Relaxed structures: La2NiGa8

In La2NiGa8, one La atom in 6 was replaced by Sc or Ce. All runs used one cell of 33 atoms, in which the atoms and the lattice relaxed.

La2NiGa8 (Cmmm), relaxed in HSE06:
{"group": "Cmmm", "cell": {"a": 6.17, "b": 6.184, "c": 11.473}, "sites": [["Ga", "4f", 0.25, 0.25, 0.5], ["Ga", "4l", 0, 0.5, 0.2963], ["Ga", "8m", 0.25, 0.25, 0.1124], ["La", "4k", 0, 0, 0.3031], ["Ni", "2a", 0, 0, 0]]}

Sc substituting for La in La2NiGa8 (Cmmm), 1 in 6, relaxed in PBEsol:
{"group": "Cmm2", "cell": {"a": 6.059, "b": 18.17, "c": 11.257}, "sites": [["Ga", "2b", 0, 0.5, 0.2774], ["Ga", "2b", 0, 0.5, 0.6965], ["Ga", "4c", 0.25, 0.25, 0.1158], ["Ga", "4c", 0.25, 0.25, 0.5013], ["Ga", "4c", 0.25, 0.25, 0.888], ["Ga", "4e", 0, 0.1599, 0.6975], ["Ga", "4e", 0, 0.1686, 0.2925], ["Ga", "8f", 0.2419, 0.0787, 0.5123], ["Ga", "8f", 0.2471, 0.0846, 0.1108], ["Ga", "8f", 0.2478, 0.0808, 0.8812], ["La", "2a", 0, 0, 0.3048], ["La", "4e", 0, 0.3312, 0.6981], ["La", "4e", 0, 0.3361, 0.3097], ["Ni", "2a", 0, 0, 0.998], ["Ni", "4e", 0, 0.3342, 0.9976], ["Sc", "2a", 0, 0, 0.7053]]}

Sc substituting for La in La2NiGa8 (Cmmm), 1 in 6, relaxed in r2SCAN:
{"group": "Cmm2", "cell": {"a": 6.085, "b": 18.187, "c": 11.59}, "sites": [["Ga", "2b", 0, 0.5, 0.2422], ["Ga", "2b", 0, 0.5, 0.6971], ["Ga", "4c", 0.25, 0.25, 0.1131], ["Ga", "4c", 0.25, 0.25, 0.5052], ["Ga", "4c", 0.25, 0.25, 0.8913], ["Ga", "4e", 0, 0.1583, 0.7016], ["Ga", "4e", 0, 0.1705, 0.2672], ["Ga", "8f", 0.2338, 0.0769, 0.523], ["Ga", "8f", 0.2421, 0.0865, 0.1071], ["Ga", "8f", 0.2498, 0.0812, 0.8842], ["La", "2a", 0, 0, 0.3065], ["La", "4e", 0, 0.3304, 0.7016], ["La", "4e", 0, 0.3384, 0.3149], ["Ni", "2a", 0, 0, 0.9966], ["Ni", "4e", 0, 0.3338, 0.9965], ["Sc", "2a", 0, 0, 0.7178]]}

Sc substituting for La in La2NiGa8 (Cmmm), 1 in 6, relaxed in HSE06:
{"group": "Cmm2", "cell": {"a": 6.119, "b": 18.342, "c": 11.401}, "sites": [["Ga", "2b", 0, 0.5, 0.2709], ["Ga", "2b", 0, 0.5, 0.6977], ["Ga", "4c", 0.25, 0.25, 0.1149], ["Ga", "4c", 0.25, 0.25, 0.502], ["Ga", "4c", 0.25, 0.25, 0.8893], ["Ga", "4e", 0, 0.1596, 0.6992], ["Ga", "4e", 0, 0.1688, 0.2866], ["Ga", "8f", 0.2413, 0.0788, 0.5139], ["Ga", "8f", 0.2463, 0.0849, 0.1097], ["Ga", "8f", 0.2481, 0.0807, 0.8822], ["La", "2a", 0, 0, 0.3054], ["La", "4e", 0, 0.3309, 0.6989], ["La", "4e", 0, 0.3362, 0.3104], ["Ni", "2a", 0, 0, 0.9982], ["Ni", "4e", 0, 0.3341, 0.9978], ["Sc", "2a", 0, 0, 0.7064]]}
